Relaxed structures from a DFT study of the aqueous equilibrium [La(OH)(H2O)7]²⁺ ⇌ [La(OH)2(H2O)6]⁺ + H⁺

They can include metastable forms and fragments. Learned potentials proposed many of the starting structures.

A dissolved species (13 H, 1 La and 7 O atoms, charge +2, singlet), relaxed in B3LYP-D4 in a continuum of water:
21
pbc="F F F"
La 0.069 -0.373 -0.403
O 2.483 -0.168 -1.455
O 1.732 -1.285 1.424
O 0.078 1.683 -2.051
O -1.36 -1.495 1.526
O -2.393 0.583 -0.63
O 0.109 1.633 1.38
O -0.509 -2.257 -1.561
H -2.515 1.514 -0.872
H 0.25 1.426 2.317
H -0.973 -3.048 -1.854
H -0.531 2.421 -1.887
H 3.087 -0.916 -1.323
H 2.565 -0.805 1.558
H -1.66 -0.922 2.249
H 0.929 2.096 -2.268
H 2.999 0.619 -1.219
H 1.38 -1.443 2.314
H -0.626 2.267 1.37
H -2.153 -1.975 1.237
H -2.96 0.445 0.146

A dissolved species (9 H, 1 La and 5 O atoms, charge +2, singlet), relaxed in B3LYP-D4 in a continuum of water:
15
pbc="F F F"
La -0.389 -0.349 0.334
O -1.578 0.664 -1.741
O -1.926 -1.237 1.775
O -0.193 2.221 0.787
O 0.541 -2.196 -1.245
O 2.056 -0.14 1.228
H 1.125 -1.94 -1.977
H -1.035 1.123 -2.402
H 0.358 2.512 1.531
H -1.839 -1.327 2.735
H 2.559 -0.957 1.38
H -2.345 1.24 -1.592
H 2.666 0.455 0.763
H -0.067 -2.855 -1.617
H 0.066 2.786 0.041

A dissolved species (13 H, 1 La and 7 O atoms, charge +2, singlet), relaxed in B3LYP-D4 in a continuum of water:
21
pbc="F F F"
La 0.025 0.148 -0.553
O -2.629 0.19 -0.625
O 2.048 -1.531 -0.846
O -0.849 -2.247 -1.227
O -0.75 2.218 0.886
O -0.199 -0.857 1.921
O 2.185 1.289 0.449
O 0.189 1.277 -2.529
H -3.027 1.05 -0.837
H -3.078 -0.1 0.185
H 1.974 -2.415 -0.452
H 2.911 -1.194 -0.558
H -0.315 -3.025 -1
H -1.758 -2.479 -0.981
H -1.65 2.19 1.249
H -0.183 2.488 1.625
H 0.151 -1.74 2.122
H 0.057 -0.305 2.676
H 2.178 2.258 0.512
H 2.486 0.98 1.318
H 0.234 1.805 -3.333

A dissolved species (13 H, 1 La and 7 O atoms, charge +2, singlet), relaxed in B3LYP-D4 in a continuum of water:
21
pbc="F F F"
La 0.024 -0.406 -0.359
O 2.503 -0.182 -1.244
O 1.628 -1.364 1.493
O 0.06 1.62 -2.061
O -1.468 -1.533 1.514
O -2.418 0.597 -0.573
O 0.025 1.702 1.294
O -0.494 -2.166 -1.716
H -2.487 1.474 -0.982
H -0.819 2.061 1.611
H -0.908 -2.904 -2.175
H 0.315 2.478 -1.684
H 3.211 -0.66 -0.782
H 2.44 -0.871 1.691
H -1.6 -1.014 2.324
H 0.62 1.512 -2.846
H 2.854 0.709 -1.402
H 1.239 -1.578 2.356
H 0.602 1.685 2.074
H -2.359 -1.801 1.238
H -2.967 0.64 0.226

A dissolved species (15 H, 1 La and 8 O atoms, charge +2, singlet), relaxed in B3LYP-D4 in a continuum of water:
24
pbc="F F F"
La 0.328 -0.035 0.034
O 1.365 1.792 -1.581
O -1.333 -0.141 2.094
O -0.134 -2.62 0.563
O -1.48 1.958 -0.312
O -1.577 -0.973 -1.579
O 0.982 2.015 1.602
O 2.343 -0.672 1.061
O 1.464 -1.261 -2.037
H 1.063 2.709 -1.49
H -2.442 -0.541 -1.508
H -1.846 0.655 2.306
H 2.299 -1.711 -1.834
H 0.255 -2.935 1.394
H -2.129 2.098 0.394
H 0.257 2.574 1.922
H 2.759 -1.532 0.906
H -1.966 -0.874 2.14
H -1.065 -2.891 0.602
H -1.131 2.842 -0.509
H 1.34 1.607 -2.534
H 1.5 1.793 2.392
H -1.764 -1.925 -1.557
H 0.913 -1.934 -2.467

A dissolved species (13 H, 1 La and 7 O atoms, charge +2, singlet), relaxed in B3LYP-D4 in a continuum of water:
21
pbc="F F F"
La -0.326 0.226 0.029
O 1.5 1.221 -1.599
O -1.05 2.432 0.071
O -0.774 -0.834 -2.347
O 1.749 -1.442 0.002
O -2.951 -0.207 0.016
O 1.304 1.156 1.884
O -0.913 -1.312 2.091
H 2.355 0.763 -1.651
H 1.72 2.159 -1.487
H -0.554 3.258 0.149
H -0.012 -1.112 -2.879
H -1.419 -1.555 -2.421
H 1.827 -2.11 0.702
H 2.644 -1.083 -0.108
H -3.481 0.457 -0.454
H -3.281 -1.063 -0.3
H 2.152 0.697 1.994
H 1.527 2.099 1.845
H -0.26 -1.957 2.406
H -1.755 -1.794 2.058

A dissolved species (11 H, 1 La and 6 O atoms, charge +2, singlet), relaxed in B3LYP-D4 in a continuum of water:
18
pbc="F F F"
La -0.491 -0.355 0.195
O -0.709 2.019 1.281
O 0.676 -2.18 -1.275
O -2.618 -1.108 -0.063
O 2.02 0.503 -0.08
O 0.226 -1.068 2.602
O -0.576 1.183 -1.915
H -3.508 -1.389 -0.302
H -1.268 1.039 -2.581
H 2.184 1.455 -0.175
H -0.572 2.792 0.709
H 0.982 -0.629 3.024
H 0.098 -2.801 -1.748
H -0.439 -1.168 3.302
H 2.618 0.079 -0.715
H 1.337 -1.897 -1.928
H -0.201 2.203 2.087
H 0.242 1.323 -2.418

A dissolved species (13 H, 1 La and 7 O atoms, charge +2, singlet), relaxed in B3LYP-D4 in a continuum of water:
21
pbc="F F F"
La -0.224 -0.274 0.27
O 1.585 1.388 -0.769
O -2.156 -1.503 0.23
O -0.211 1.753 1.959
O -1.824 1.605 -0.687
O 0.195 -1.347 2.653
O -0.185 -0.777 -2.341
O 1.69 -2.03 -0.132
H -3.003 -1.805 -0.117
H 0.062 -2.308 2.705
H 2.059 -2.079 -1.029
H 0.144 -0.055 -2.9
H 1.829 1.274 -1.701
H 0.539 1.859 2.566
H -2.581 1.271 -1.194
H 1.405 2.337 -0.67
H -1.046 -1.015 -2.72
H 1.056 -1.19 3.073
H -0.37 2.637 1.592
H -1.421 2.285 -1.251
H 2.457 -2.027 0.462

A dissolved species (17 H, 1 La and 9 O atoms, charge +2, singlet), relaxed in B3LYP-D4 in a continuum of water:
27
pbc="F F F"
La -0.063 0.032 0.028
O 0.028 -0.956 2.614
O 0.156 2.487 -0.995
O 2.166 1.28 1.094
O -2.489 -0.778 0.747
O -1.103 1.863 1.653
O -0.497 -2.321 -1.125
O 1.877 -1.281 0.844
O 1.504 -0.095 -2.108
O -1.723 0.387 -2.036
H -0.575 -1.696 2.783
H 0.84 -1.359 2.196
H 0.995 2.931 -0.794
H 0.065 2.542 -1.959
H 2.464 0.332 1.047
H 2.697 1.759 0.44
H -2.55 -1.359 1.521
H -3.028 -1.205 0.063
H -0.607 2.695 1.711
H -1.202 1.564 2.571
H 0.311 -2.796 -1.377
H -0.994 -2.948 -0.576
H 2.278 -2.017 0.364
H 2.388 -0.448 -1.915
H 1.663 0.765 -2.528
H -2.433 1.036 -1.908
H -2.167 -0.415 -2.353

A dissolved species (15 H, 1 La and 8 O atoms, charge +2, singlet), relaxed in B3LYP-D4 in a continuum of water:
24
pbc="F F F"
La -0.114 0.228 -0.046
O 2.511 0.208 0.414
O -2.381 -0.196 1.244
O 0.208 1.563 2.243
O -0.442 2.394 -0.738
O -2.053 -0.178 -1.831
O -0.051 -2.317 -0.911
O 0.371 -1.496 1.997
O 1.251 0.178 -2.346
H 3.047 0.531 -0.327
H 2.814 0.708 1.188
H -2.427 0.142 2.152
H -3.184 0.132 0.809
H 0.504 2.482 2.152
H 0.794 1.169 2.908
H -0.608 3.238 -1.171
H -2.08 0.436 -2.582
H -2.08 -1.063 -2.227
H 0.481 -2.94 -0.391
H 0.149 -2.52 -1.838
H -0.201 -1.399 2.775
H 1.274 -1.456 2.348
H 0.952 0.825 -3.005
H 1.266 -0.67 -2.816

A dissolved species (13 H, 1 La and 7 O atoms, charge +2, singlet), relaxed in B3LYP-D4 in a continuum of water:
21
pbc="F F F"
La -0.093 0.329 0.281
O 0.956 -1.802 -0.922
O -0.543 0.879 -2.286
O 2.009 1.516 -0.768
O -0.42 -1.577 2.065
O -2.196 -1.104 -0.457
O -1.614 1.917 0.92
O 1.631 0.691 2.256
H -2.412 2.457 0.949
H -0.235 1.746 -2.594
H 2.28 -0.016 2.4
H -3.014 -0.602 -0.6
H -0.29 -1.355 3.001
H 1.018 -1.806 -1.89
H 2.108 1.482 -1.732
H -2.087 -1.642 -1.257
H 0.617 -2.68 -0.687
H -1.479 0.839 -2.539
H -1.263 -2.055 2.028
H 2.879 1.274 -0.412
H 2.148 1.511 2.244

A dissolved species (15 H, 1 La and 8 O atoms, charge +2, singlet), relaxed in B3LYP-D4 in a continuum of water:
24
pbc="F F F"
La 0.014 0.107 -0.032
O -2.37 1.516 -0.108
O 0.506 2.351 -1.322
O -1.355 -0.616 -2.172
O 2.435 -0.029 -1.067
O 1.598 -0.847 1.869
O -0.56 1.616 1.76
O 0.565 -2.472 -0.568
O -1.759 -1.321 1.291
H -2.387 2.244 -0.747
H -1.891 1.868 0.695
H 0.169 3.167 -0.918
H 1.419 2.551 -1.581
H -2.316 -0.482 -2.148
H -1.229 -1.519 -2.505
H 2.929 -0.849 -0.908
H 3.062 0.688 -0.882
H 2.546 -0.687 1.735
H 1.408 -0.499 2.755
H 0.034 2.354 1.96
H -0.157 -3.016 -0.92
H 0.937 -2.988 0.164
H -2.111 -0.919 2.101
H -1.489 -2.217 1.546

A dissolved species with 12 outer waters (39 H, 1 La and 20 O atoms, charge +2, singlet), relaxed in B3LYP-D4 in a continuum of water:
60
pbc="F F F"
La 1.512 -0.019 0.188
O 2.563 1.737 -1.499
O 0.05 -0.048 2.397
O 0.513 -2.522 0.319
O 0.45 2.41 0.478
O -0.853 -0.164 -1.132
O 2.91 1.647 1.767
O 3.292 -1.296 1.208
O 2.54 -1.196 -1.898
H 1.907 2.4 -1.822
H -1.669 -0.169 -0.573
H -0.53 0.748 2.476
H 2.749 -2.16 -1.835
H 1.207 -3.128 0.677
H -0.327 2.486 1.075
H 2.356 2.441 1.687
H 3.727 -0.955 2
H -0.561 -0.822 2.398
H -0.251 -2.546 0.94
H 0.256 2.892 -0.352
H 2.924 1.311 -2.29
H 2.744 1.307 2.68
H -0.853 -1.048 -1.566
H 1.979 -1.097 -2.704
O 2.798 -3.765 1.032
H 3.091 -2.784 1.205
H 3.066 -4.298 1.795
O -3.125 -0.45 0.378
H -3.505 0.359 0.807
H -3.84 -0.822 -0.16
O -4.758 3.683 -0.299
H -4.794 3.309 -1.194
H -4.119 4.41 -0.366
O -4.013 1.83 1.548
H -4.305 2.511 0.886
H -4.731 1.761 2.196
O -0.525 -2.73 -2.174
H -1.292 -3.322 -2.202
H -0.11 -2.855 -1.284
O -1.474 2.233 2.413
H -2.427 2.136 2.165
H -1.448 2.844 3.165
O 0.771 -1.055 -4.025
H 0.279 -0.21 -3.943
H 0.228 -1.699 -3.524
O -0.728 1.306 -3.398
H -1.584 1.394 -3.844
H -0.913 0.826 -2.549
O 3.155 -3.868 -1.655
H 2.448 -4.41 -2.037
H 3.059 -3.976 -0.675
O -1.667 -2.122 1.945
H -2.166 -2.665 2.572
H -2.326 -1.595 1.427
O 0.462 3.376 -2.121
H -0.044 2.758 -2.706
H 0.482 4.235 -2.568
O 2.177 0.382 4.097
H 1.898 0.916 4.855
H 1.344 0.148 3.623

A dissolved species with 12 outer waters (39 H, 1 La and 20 O atoms, charge +2, singlet), relaxed in B3LYP-D4 in a continuum of water:
60
pbc="F F F"
La 0.166 0.071 0.07
O 1.623 1.351 -1.716
O -1.512 0.371 2.069
O -0.316 -2.302 1.118
O -1.253 2.273 -0.723
O -2.178 -0.676 -0.849
O 1.008 2.22 1.463
O 2.332 -0.701 0.947
O 0.773 -1.568 -1.958
H 1.534 2.317 -1.572
H -2.384 -0.274 -1.717
H -2.033 1.205 1.945
H 1.754 -1.644 -1.871
H 0.371 -2.993 0.97
H -1.821 2.535 0.044
H 0.478 2.69 2.144
H 2.282 -1.483 1.516
H -2.164 -0.342 2.138
H -1.128 -2.69 0.73
H -0.607 3.001 -0.831
H 1.199 1.156 -2.586
H 1.887 2.008 1.869
H -2.365 -1.641 -0.897
H 0.435 -2.495 -1.949
O 1.04 3.856 -0.706
H 1.166 3.438 0.181
H 1.389 4.758 -0.65
O 3.434 1.293 2.209
H 3.543 1.06 3.143
H 3.077 0.455 1.759
O -0.542 3.731 3.211
H -0.269 4.662 3.243
H -0.61 3.456 4.14
O -2.247 1.128 -2.973
H -2.968 1.587 -3.429
H -1.981 1.704 -2.214
O -2.354 -3.365 -0.544
H -1.654 -3.818 -1.074
H -3.107 -3.97 -0.491
O 1.394 -4.408 0.532
H 2.361 -4.333 0.307
H 1.31 -5.189 1.1
O -0.072 -4.186 -1.739
H 0.487 -4.418 -0.954
H 0.111 -4.852 -2.418
O 3.957 -4.107 -0.268
H 3.876 -3.192 -0.643
H 4.602 -4.031 0.452
O -2.58 2.805 1.588
H -1.98 3.293 2.194
H -3.499 3.111 1.772
O 0.261 0.338 -3.903
H -0.653 0.639 -3.701
H 0.373 -0.469 -3.351
O 3.403 -1.636 -1.211
H 3.052 -1.213 -0.347
H 4.062 -1.026 -1.573
O -5.141 3.669 2.098
H -5.665 3.811 1.293
H -5.658 3.029 2.613

A dissolved species with 12 outer waters (39 H, 1 La and 20 O atoms, charge +2, singlet), relaxed in B3LYP-D4 in a continuum of water:
60
pbc="F F F"
La 0.903 -0.066 0.112
O 0.713 1.702 -1.868
O -0.898 -1.026 1.862
O 0.915 -2.793 0.07
O -0.606 1.907 0.877
O -1.04 -0.916 -1.502
O 2.485 2.046 0.611
O 2.673 -0.738 1.707
O 2.552 -0.675 -1.868
H -0.125 2.214 -1.788
H -1.755 -0.329 -1.847
H -1.419 -0.296 2.265
H 2.773 -1.639 -1.886
H 1.294 -3.084 0.935
H -1.177 1.79 1.667
H 2.068 2.886 0.367
H 3.564 -0.68 1.331
H -0.526 -1.507 2.643
H -0.012 -3.109 0.058
H -1.146 2.316 0.161
H 0.61 1.151 -2.674
H 2.535 2.048 1.594
H -1.487 -1.689 -1.093
H 2.087 -0.51 -2.708
O -1.723 0.755 -5.246
H -1.613 1.633 -5.646
H -2.127 0.211 -5.941
O -1.862 -2.924 0.168
H -2.637 -3.471 0.362
H -1.753 -2.289 0.915
O -1.73 2.866 -1.395
H -2.037 3.764 -1.658
H -2.277 2.209 -1.884
O 2.124 -3.094 2.496
H 2.906 -3.631 2.691
H 2.455 -2.156 2.223
O 2.902 -3.383 -1.695
H 2.617 -3.865 -2.486
H 2.109 -3.348 -1.107
O -1.837 1.191 3.211
H -2.655 1.378 3.694
H -1.124 1.031 3.888
O -2.857 0.754 -2.72
H -3.803 0.544 -2.739
H -2.558 0.758 -3.66
O 2.45 1.314 3.286
H 2.592 0.459 2.75
H 3.247 1.43 3.823
O 0.254 0.539 4.787
H 0.259 -0.432 4.644
H 1.045 0.861 4.292
O 0.177 -2.202 4.09
H 0.937 -2.656 3.639
H -0.33 -2.894 4.539
O -2.516 5.431 -2.046
H -3.476 5.566 -2.011
H -2.265 5.706 -2.942
O 0.442 -0.326 -3.81
H -0.229 0.032 -4.431
H -0.087 -0.763 -3.109

A dissolved species with 12 outer waters (39 H, 1 La and 20 O atoms, charge +2, singlet), relaxed in B3LYP-D4 in a continuum of water:
60
pbc="F F F"
La 0.472 0.468 0.261
O 1.812 2.301 -1.077
O -1.118 0.449 2.362
O 0.078 -2.13 0.817
O -1.238 2.466 -0.378
O -1.511 -0.482 -1.305
O 1.019 2.503 1.985
O 2.715 -0.098 1.082
O 1.546 -0.711 -1.856
H 1.485 3.193 -0.842
H -1.641 0.149 -2.05
H -1.879 1.036 2.155
H 2.506 -0.929 -1.731
H 0.848 -2.417 1.366
H -2.034 2.39 0.201
H 0.434 2.406 2.752
H 3.337 -0.259 0.353
H -1.524 -0.439 2.472
H -0.738 -2.25 1.356
H -0.81 3.328 -0.183
H 1.592 2.165 -2.03
H 1.946 2.36 2.325
H -1.223 -1.337 -1.691
H 1.083 -1.563 -2.007
O 4.14 -1.264 -1.327
H 4.765 -1.301 -2.067
H 4.147 -2.168 -0.919
O -2.314 -2.038 2.146
H -2.786 -2.624 2.756
H -2.981 -1.68 1.506
O -3.74 -0.687 0.284
H -4.546 -0.993 -0.194
H -3.008 -0.653 -0.379
O 3.894 -3.664 -0.048
H 4.721 -4.06 0.266
H 3.437 -3.333 0.766
O 2.488 -2.504 1.976
H 2.628 -1.523 1.71
H 2.698 -2.577 2.919
O 1.076 1.411 -3.587
H 1.233 0.556 -3.127
H 0.108 1.55 -3.506
O -3.297 1.793 1.284
H -4.055 2.285 1.633
H -3.646 0.939 0.921
O 3.542 1.852 2.567
H 3.306 1.031 2.01
H 3.71 1.524 3.463
O 0.539 4.472 0.196
H 0.772 3.971 1.014
H 0.579 5.414 0.416
O -1.628 1.708 -2.947
H -1.577 2.163 -2.069
H -2.396 2.077 -3.408
O -6.058 -1.542 -0.944
H -6.424 -0.896 -1.569
H -5.948 -2.351 -1.468
O -0.176 -2.856 -1.771
H -0.282 -3.778 -2.048
H -0.08 -2.852 -0.788

A dissolved species with 12 outer waters (37 H, 1 La and 19 O atoms, charge +2, singlet), relaxed in B3LYP-D4 in a continuum of water:
57
pbc="F F F"
La 0.144 -1.059 -1.177
O 2.633 -0.707 -0.374
O 0.677 -2.558 0.964
O 0.924 1.15 -2.318
O -1.893 -2.678 -0.754
O -1.942 0.366 -1.886
O -0.354 0.583 0.89
O 0.951 -2.292 -2.942
H -1.937 1.191 -1.361
H -0.636 1.453 0.537
H 1.425 -2.732 -3.655
H 0.39 1.943 -2.537
H 3.21 -1.515 -0.38
H 1.289 -2.137 1.588
H -1.95 -2.923 0.196
H 1.815 1.484 -2.047
H 2.591 -0.374 0.552
H -0.143 -2.773 1.478
H 0.505 0.711 1.363
H -2.745 -2.224 -0.95
H -2.794 -0.087 -1.682
O 0.472 4.328 1.021
H 0.151 4.453 1.926
H -0.216 3.78 0.58
O 2.889 3.103 0.996
H 2.025 3.594 1.011
H 3.54 3.69 1.408
O 2.159 0.679 1.954
H 2.362 0.519 2.887
H 2.52 1.575 1.734
O -0.545 3.483 -2.859
H -0.017 4.287 -2.987
H -1.165 3.462 -3.605
O -4.801 -0.235 1.266
H -3.927 -0.222 1.73
H -5.102 0.686 1.267
O -1.451 2.818 -0.389
H -1.195 3.176 -1.275
H -2.298 3.231 -0.162
O -1.762 -2.988 2.001
H -2.047 -2.094 2.319
H -2.055 -3.634 2.66
O 4.115 -2.964 -0.58
H 3.433 -3.668 -0.439
H 4.776 -3.105 0.114
O -2.341 -0.383 2.47
H -1.604 0.017 1.937
H -2.264 -0.005 3.359
O 3.432 1.749 -1.391
H 3.355 0.828 -1.056
H 3.293 2.3 -0.588
O 2.002 -4.67 -0.229
H 2.125 -5.393 0.405
H 1.461 -3.997 0.248
O -4.121 -1.119 -1.19
H -4.46 -0.793 -0.313
H -4.897 -1.311 -1.737

A dissolved species with 12 outer waters (37 H, 1 La and 19 O atoms, charge +2, singlet), relaxed in B3LYP-D4 in a continuum of water:
57
pbc="F F F"
La 0.092 -0.466 -1.646
O 2.504 -1.222 -2.364
O 1.027 -2.107 0.169
O 1.012 1.225 -3.454
O -1.912 -0.881 0.072
O -1.752 1.23 -2.502
O 0.453 1.479 0.136
O -1.103 -2.161 -2.81
H -1.386 2.124 -2.347
H -0.23 1.795 0.778
H -1.69 -1.972 -3.555
H 0.838 2.119 -3.087
H 3.067 -1.313 -1.56
H 2.009 -2.049 0.137
H -1.836 -0.729 1.048
H 1.966 1.186 -3.678
H 2.991 -0.618 -2.963
H 0.818 -1.884 1.106
H 1.244 1.249 0.68
H -2.154 -1.831 -0.071
H -2.587 1.177 -1.982
O 0.76 -1.236 2.771
H -0.159 -0.869 2.869
H 0.916 -1.805 3.538
O -3.844 0.79 -0.788
H -3.24 0.094 -0.415
H -4.661 0.341 -1.048
O 2.533 0.525 1.675
H 2.979 1.108 2.308
H 1.955 -0.071 2.213
O 5.635 -3.078 1.139
H 5.305 -3.645 1.854
H 6.398 -2.62 1.527
O -1.408 2.4 1.915
H -1.109 3.112 2.501
H -2.249 2.722 1.491
O 3.678 0.697 -4.022
H 4.407 1.227 -3.662
H 3.932 0.498 -4.937
O -3.757 -0.745 4.416
H -4.613 -0.832 3.966
H -3.903 -0.052 5.08
O -1.69 -0.19 2.684
H -1.639 0.787 2.543
H -2.437 -0.357 3.305
O -2.319 -3.396 -0.844
H -3.23 -3.614 -1.091
H -1.9 -2.989 -1.674
O -3.682 3.1 0.65
H -4.437 3.189 1.251
H -3.849 2.266 0.144
O 3.71 -1.418 0.07
H 3.491 -0.688 0.693
H 4.401 -1.976 0.495
O 0.077 3.304 -1.902
H 0.336 2.826 -1.08
H 0.24 4.244 -1.742

A dissolved species with 12 outer waters (37 H, 1 La and 19 O atoms, charge +2, singlet), relaxed in B3LYP-D4 in a continuum of water:
57
pbc="F F F"
La 0.72 -1.732 0.003
O 3.196 -1.99 -0.951
O 2.447 -2.173 1.934
O 0.913 -0.858 -2.49
O -0.813 -1.574 2.156
O -1.53 -0.454 -0.58
O 1.105 0.787 0.846
O -0.153 -3.842 -0.275
H -1.371 0.237 -1.281
H 1.143 1.436 0.104
H -0.817 -4.525 -0.122
H 0.216 -0.205 -2.71
H 3.871 -2.069 -0.26
H 2.952 -1.338 2.055
H -1.015 -0.623 2.321
H 1.747 -0.346 -2.518
H 3.433 -1.187 -1.462
H 1.983 -2.337 2.79
H 0.356 1.048 1.436
H -1.685 -2.038 2.044
H -1.837 0.035 0.199
O -2.86 2.588 1.013
H -3.338 2.129 0.275
H -2.398 3.328 0.589
O -3.185 2.616 -3.296
H -3.556 2.382 -4.162
H -3.208 3.586 -3.266
O 3.383 0.562 -2.232
H 3.842 0.673 -3.079
H 4.043 0.823 -1.528
O 5.08 1.121 -0.24
H 4.578 0.896 0.583
H 5.309 2.059 -0.152
O 0.799 -2.628 4.086
H 0.884 -2.023 4.839
H 0.111 -2.225 3.501
O -4.214 1.338 -1.023
H -3.846 0.442 -1.073
H -3.907 1.777 -1.847
O -3.472 -2.38 -0.899
H -2.805 -1.652 -0.896
H -4.311 -1.954 -1.13
O -3.114 -2.945 1.764
H -3.869 -2.629 2.282
H -3.35 -2.766 0.82
O 3.549 0.379 1.905
H 2.644 0.65 1.598
H 3.703 0.852 2.737
O -1.073 1.156 2.437
H -1.758 1.677 1.937
H -1.013 1.559 3.316
O 1.386 2.339 -1.404
H 1.698 3.255 -1.353
H 2.124 1.823 -1.806
O -0.894 1.263 -2.51
H -0.187 1.858 -2.175
H -1.631 1.817 -2.85

A dissolved species with 12 outer waters (37 H, 1 La and 19 O atoms, charge +2, singlet), relaxed in B3LYP-D4 in a continuum of water:
57
pbc="F F F"
La -0.043 0.247 -0.538
O 2.36 0.427 -1.554
O 1.639 0.312 1.499
O -0.304 2.129 -2.31
O -1.534 -1.017 1.257
O -2.481 0.307 -1.507
O -0.938 2.197 1.089
O -0.074 -2.085 -1.193
H -2.821 1.211 -1.341
H -1.183 1.795 1.955
H -0.807 -2.545 -0.755
H -1.089 2.649 -2.038
H 2.926 -0.171 -1.014
H 2.442 -0.194 1.228
H -1.753 -0.435 2.019
H 0.396 2.787 -2.556
H 2.722 1.33 -1.388
H 1.373 -0.036 2.386
H -0.118 2.712 1.261
H -2.381 -1.312 0.849
H -3.078 -0.324 -1.043
O 3.192 2.987 -0.928
H 4.125 3.203 -0.786
H 2.739 3.11 -0.056
O 0.755 -0.748 3.839
H 1.324 -0.867 4.614
H 0.596 -1.65 3.452
O -3.392 -3.419 -2.31
H -2.611 -3.067 -2.813
H -3.15 -4.327 -2.073
O 1.829 -3.222 0.196
H 1.123 -2.816 -0.414
H 2.044 -4.091 -0.173
O -1.216 -2.315 -3.556
H -0.685 -2.22 -2.704
H -0.72 -2.94 -4.104
O 3.579 -1.201 0.312
H 3.066 -2.052 0.27
H 4.496 -1.43 0.522
O 1.724 3.019 1.369
H 2.072 3.462 2.158
H 1.812 2.047 1.539
O 0.103 -2.943 2.404
H -0.547 -2.36 1.949
H 0.775 -3.13 1.71
O -2.594 3.019 -0.939
H -3.186 3.776 -0.819
H -2.115 2.893 -0.087
O 1.622 3.938 -2.936
H 2.039 3.751 -3.791
H 2.289 3.674 -2.257
O -1.489 0.744 3.358
H -0.705 0.269 3.725
H -2.105 0.879 4.093
O -3.735 -1.756 -0.208
H -4.66 -1.776 0.076
H -3.647 -2.428 -0.937

A dissolved species with 12 outer waters (41 H, 1 La and 21 O atoms, charge +2, singlet), relaxed in B3LYP-D4 in a continuum of water:
63
pbc="F F F"
La 0.589 0.453 0.09
O 0.946 1.463 -2.382
O -1.446 0.439 1.907
O -0.893 -2.88 0.37
O -0.564 2.791 0.019
O -1.46 -0.644 -1.182
O 1.388 1.883 2.234
O 0.903 -1.425 1.68
O 1.388 -1.784 -1.245
H 1.868 1.258 -2.674
H -2.371 -0.316 -0.957
H -0.991 0.347 2.769
H 0.679 -2.426 -1.066
H -0.188 -2.429 0.932
H -1.516 2.816 0.271
H 0.833 2.672 2.331
H 1.769 -1.849 1.594
H -2.035 -0.352 1.84
H -0.738 -3.85 0.417
H -0.458 3.339 -0.792
H 0.363 0.951 -2.991
H 1.151 1.286 2.992
H -1.41 -1.554 -0.811
H 1.517 -1.764 -2.226
O 3.213 0.426 -0.147
H 3.548 -0.473 0.086
H 3.653 1.07 0.462
O 3.476 0.574 -2.939
H 3.531 0.45 -1.965
H 3.076 -0.249 -3.287
O 0.134 4.06 -2.328
H -0.555 4.21 -2.992
H 0.481 3.153 -2.514
O 1.763 -1.495 -3.916
H 0.866 -1.118 -4.074
H 1.836 -2.276 -4.484
O -3.102 2.373 0.955
H -2.594 1.763 1.538
H -3.63 2.964 1.54
O 4.031 2.326 1.626
H 3.126 2.248 2.008
H 4.633 2.052 2.334
O -0.679 -0.268 -3.761
H -1.401 -0.05 -4.369
H -1.097 -0.496 -2.892
O -4.646 4.093 2.478
H -5.316 3.641 3.015
H -4.148 4.631 3.114
O -0.429 -5.62 0.482
H -0.768 -6.089 -0.298
H -0.877 -6.044 1.231
O -3.061 -1.751 1.53
H -3.41 -2.237 2.292
H -2.341 -2.314 1.142
O 0.517 -0.076 3.824
H 0.793 -0.48 4.659
H 0.738 -0.728 3.065
O -3.954 0.092 -0.394
H -3.872 -0.567 0.328
H -3.797 0.957 0.049
O 3.667 -2.252 0.195
H 2.882 -2.268 -0.405
H 4.39 -2.654 -0.309

A dissolved species with 12 outer waters (41 H, 1 La and 21 O atoms, charge +2, singlet), relaxed in B3LYP-D4 in a continuum of water:
63
pbc="F F F"
La 0.239 0.292 0.371
O 0.618 1.524 -1.965
O -1.678 -0.219 2.202
O 0.057 -3.335 -0.036
O -1.845 1.976 0.07
O -1.344 -1.219 -1.145
O 0.605 2.055 2.269
O 0.992 -1.628 1.71
O 1.733 -1.429 -1.203
H 1.558 1.47 -2.272
H -2.287 -0.973 -0.985
H -1.245 -0.662 2.97
H 1.289 -2.278 -0.991
H 0.424 -2.798 0.74
H -2.071 2.334 0.955
H -0.248 2.302 2.68
H 1.956 -1.657 1.827
H -2.484 -0.749 1.979
H 0.123 -4.27 0.206
H -1.572 2.745 -0.488
H 0.1 1.032 -2.644
H 1.149 1.614 2.971
H -1.173 -2.129 -0.823
H 1.749 -1.366 -2.187
O 2.652 1.329 0.375
H 3.348 0.67 0.144
H 2.915 1.702 1.23
O 1.804 -1.074 -3.933
H 1.978 -1.798 -4.553
H 0.851 -0.834 -4.031
O 4.173 -0.838 -0.226
H 4.91 -0.979 -0.838
H 3.36 -1.209 -0.656
O -3.684 0.067 -0.728
H -3.141 0.857 -0.498
H -4.247 0.316 -1.498
O 2.12 0.617 4.055
H 2.767 0.119 3.511
H 1.419 -0.046 4.246
O -5.244 0.669 -2.925
H -4.84 1.337 -3.501
H -6.114 1.036 -2.702
O 3.855 -1.023 2.516
H 4.498 -1.601 2.953
H 4.116 -1 1.568
O 0.047 -1.261 4.046
H 0.461 -1.514 3.135
H -0.045 -2.081 4.551
O -0.747 -0.231 -3.605
H -1.519 -0.12 -4.179
H -1.057 -0.71 -2.797
O -3.993 -1.459 1.488
H -4.024 -0.957 0.637
H -3.893 -2.388 1.232
O 3.156 1.13 -2.943
H 2.839 0.318 -3.398
H 3.687 0.801 -2.2
O -0.707 3.867 -1.531
H -1.181 4.154 -2.326
H -0.136 3.115 -1.822
O -2.113 2.371 2.797
H -2.783 2.639 3.443
H -2.13 1.382 2.754
